Relaxed surfaces of SrCd2As2 (P-3m1)

Miller indices refer to the conventional cell with roughly a = 4.5 Å, c = 7.5 Å. A slab's termination, or an adsorbate's site, needn't be the most stable one. Unless it was free, the lattice is the bulk crystal's, which may come from another functional.

A (10-11) slab (10 As, 10 Cd and 5 Sr atoms), relaxed in r2SCAN:
25
Lattice="4.4773 0 0 2.2386 8.3981 0 0 0 31.2124" pbc="T T F"
Cd 2.239 1.815 8.2
As 4.477 0.4 8.345
Sr 4.477 6.599 8.744
As 2.239 4.366 8.912
Cd 4.477 3.151 9.86
Cd 4.477 0.069 11.055
As 4.477 7.084 11.855
Sr 2.239 4.826 12.168
As 4.477 2.543 12.478
Cd 2.239 1.171 13.189
Cd 4.477 6.654 14.564
As 2.239 5.294 15.321
Sr 4.477 3.027 15.606
As 2.239 0.761 15.891
Cd 2.239 7.798 16.649
Cd 2.239 4.884 18.024
As 4.477 3.511 18.734
Sr 2.239 1.229 19.044
As 2.239 7.369 19.357
Cd 4.477 5.986 20.157
Cd 4.477 2.903 21.353
As 2.239 1.688 22.301
Sr 2.239 7.854 22.469
As 4.477 5.655 22.868
Cd 2.239 4.24 23.013

A (0001) slab (4 As, 4 Cd and 2 Sr atoms), relaxed in r2SCAN:
10
Lattice="4.4773 0 0 -2.2386 3.8774 0 0 0 28.3317" pbc="T T F"
Cd 2.239 1.292 7.918
As 0 2.585 8.477
Sr 0 0 10.447
As 2.239 1.292 12.313
Cd 0 2.585 13.183
Cd 2.239 1.292 15.149
As 0 2.585 16.019
Sr 0 0 17.885
As 2.239 1.292 19.855
Cd 0 2.585 20.414

A (10-12) slab (12 As, 12 Cd and 6 Sr atoms), relaxed in r2SCAN:
30
Lattice="4.4773 0 0 0 10.7532 0 0 0 29.7395" pbc="T T F"
As 2.239 2.953 7.673
Cd 0 1.67 8.078
Sr 0 5.079 8.1
As 2.239 7.35 8.484
Cd 0 8.704 8.726
As 0 0.107 10.331
Sr 2.239 2.415 10.812
Cd 2.239 9.382 10.752
Cd 2.239 6.152 10.946
As 0 4.631 11.284
As 2.239 8.078 13.096
Cd 0 6.539 13.336
Sr 0 10.325 13.54
Cd 0 3.343 13.699
As 2.239 1.804 13.965
As 0 5.289 15.774
Cd 2.239 3.75 16.041
Sr 2.239 7.521 16.2
Cd 2.239 0.554 16.404
As 0 9.768 16.643
As 2.239 2.462 18.456
Cd 0 0.941 18.793
Sr 0 4.678 18.927
Cd 0 8.464 18.988
As 2.239 6.986 19.409
Cd 2.239 9.142 21.014
As 0 10.496 21.255
Sr 2.239 2.014 21.639
Cd 2.239 5.423 21.661
As 0 4.14 22.067

A (20-21) slab (24 As, 24 Cd and 12 Sr atoms), relaxed in r2SCAN:
60
Lattice="8.9546 0 0 2.2386 15.395 0 0 0 26.6574" pbc="T T F"
Sr 2.246 15.055 7.878
Cd 4.51 10.555 8.298
Cd 8.918 10.557 8.286
As 4.427 13.179 8.399
As 9.006 13.182 8.37
As 6.716 9.155 8.649
As 2.236 9.206 8.724
Cd 6.723 12.594 9.494
Sr 4.482 7.183 9.577
Sr 8.947 7.202 9.595
Cd 2.23 12.123 9.632
Cd 2.286 2.441 10.137
Cd 6.665 2.429 10.171
As 2.24 5.065 10.253
As 6.713 5.053 10.268
As 4.466 1.069 10.607
As 8.961 1.128 10.562
Cd 6.702 9.586 11.332
Cd 2.249 9.505 11.441
Sr 8.968 14.364 11.44
Cd 4.47 4.108 11.504
Cd 8.959 4.147 11.471
Sr 4.464 14.363 11.468
As 6.713 12.236 12.23
As 2.239 12.226 12.332
As 4.498 8.357 12.47
As 8.933 8.391 12.503
Cd 4.464 1.402 13.314
Sr 2.246 6.236 13.328
Sr 6.709 6.229 13.329
Cd 4.491 11.063 13.344
Cd 8.94 11.08 13.289
Cd 8.969 1.385 13.369
As 4.457 4.108 14.188
As 8.976 4.074 14.154
As 6.716 0.239 14.325
As 2.241 0.229 14.428
Cd 6.706 2.96 15.217
Cd 8.95 8.318 15.186
Cd 4.485 8.357 15.153
Sr 2.225 13.497 15.218
Sr 6.729 13.497 15.189
Cd 2.253 2.879 15.325
As 8.948 11.337 16.095
As 4.489 11.397 16.05
As 2.242 7.412 16.39
As 6.715 7.4 16.404
Cd 2.29 10.036 16.486
Cd 6.669 10.025 16.52
Cd 6.724 0.342 17.026
Sr 4.473 5.283 17.08
Sr 8.962 5.263 17.063
Cd 4.471 15.266 17.163
As 6.718 3.259 17.933
As 2.239 3.31 18.009
As 2.187 14.678 18.287
As 6.767 14.681 18.258
Cd 4.444 1.91 18.359
Cd 8.991 1.909 18.372
Sr 8.947 12.806 18.78
